Relaxed surfaces of CuBS2 (I-42d)

Miller indices refer to the conventional cell with roughly a = 5.0 Å, c = 8.9 Å. A slab's termination, or an adsorbate's site, needn't be the most stable one. Unless it was free, the lattice is the bulk crystal's, which may come from another functional.

A (110) slab with H added as an adsorbate (6 B, 6 Cu, 1 H and 12 S atoms, net moment 1 μB), relaxed in RPBE with the first 16 atoms held:
25
Lattice="5.8078 0 0 -1.3791 5.6417 0 0 0 23.5076" pbc="T T F"
S -0.469 4.642 5.497
S 3.221 2.408 6.221
Cu 2.674 0.143 6.314
B 4.972 3.2 6.523
Cu -1.254 5.383 7.529
S 0.337 2.172 7.602
B 2.202 2.792 7.827
S 2.341 4.747 8.062
S 3.009 1.933 9.426
Cu -0.674 2.794 9.599
B 1.56 5.62 9.643
S -0.331 5.077 9.759
S 2.573 5.077 11.249
Cu 2.23 2.794 11.409
B -1.343 5.62 11.365
S 0.105 1.933 11.582
S -0.567 4.757 12.972
B 5.121 2.768 13.225
Cu 1.608 5.548 13.34
S 3.246 2.213 13.362
Cu 5.477 0.124 14.708
S 0.279 2.306 14.821
B 2.21 2.806 14.961
S 2.293 4.669 15.321
H 2.584 2.145 15.895

A (110) slab with H added as an adsorbate (6 B, 6 Cu, 1 H and 12 S atoms, net moment 1 μB), relaxed in RPBE with the first 16 atoms held:
25
Lattice="5.8078 0 0 -1.3791 5.6417 0 0 0 23.5076" pbc="T T F"
S -0.469 4.642 5.497
S 3.221 2.408 6.221
Cu 2.674 0.143 6.314
B 4.972 3.2 6.523
Cu -1.254 5.383 7.529
S 0.337 2.172 7.602
B 2.202 2.792 7.827
S 2.341 4.747 8.062
S 3.009 1.933 9.426
Cu -0.674 2.794 9.599
B 1.56 5.62 9.643
S -0.331 5.077 9.759
S 2.573 5.077 11.249
Cu 2.23 2.794 11.409
B -1.343 5.62 11.365
S 0.105 1.933 11.582
S -0.655 4.745 12.994
B 5.065 2.759 13.189
S 3.242 2.092 13.437
Cu 1.624 5.109 13.365
B 2.03 3.258 14.412
Cu 5.379 0.097 14.747
S 0.304 2.412 14.785
S 2.873 4.123 15.957
H 1.763 4.766 16.4

A (110) slab (6 B, 6 Cu and 12 S atoms), relaxed in RPBE with the first 16 atoms held:
24
Lattice="5.8078 0 0 -1.3791 5.6417 0 0 0 23.5076" pbc="T T F"
S -0.469 4.642 5.497
S 3.221 2.408 6.221
Cu 2.674 0.143 6.314
B 4.972 3.2 6.523
Cu -1.254 5.383 7.529
S 0.337 2.172 7.602
B 2.202 2.792 7.827
S 2.341 4.747 8.062
S 3.009 1.933 9.426
Cu -0.674 2.794 9.599
B 1.56 5.62 9.643
S -0.331 5.077 9.759
S 2.573 5.077 11.249
Cu 2.23 2.794 11.409
B -1.343 5.62 11.365
S 0.105 1.933 11.582
S -0.562 4.747 12.946
B 5.105 2.789 13.18
S 3.241 2.168 13.404
Cu 1.659 5.385 13.472
B 2.067 3.194 14.484
Cu 5.574 0.138 14.689
S 0.318 2.403 14.785
S 2.43 4.64 15.507
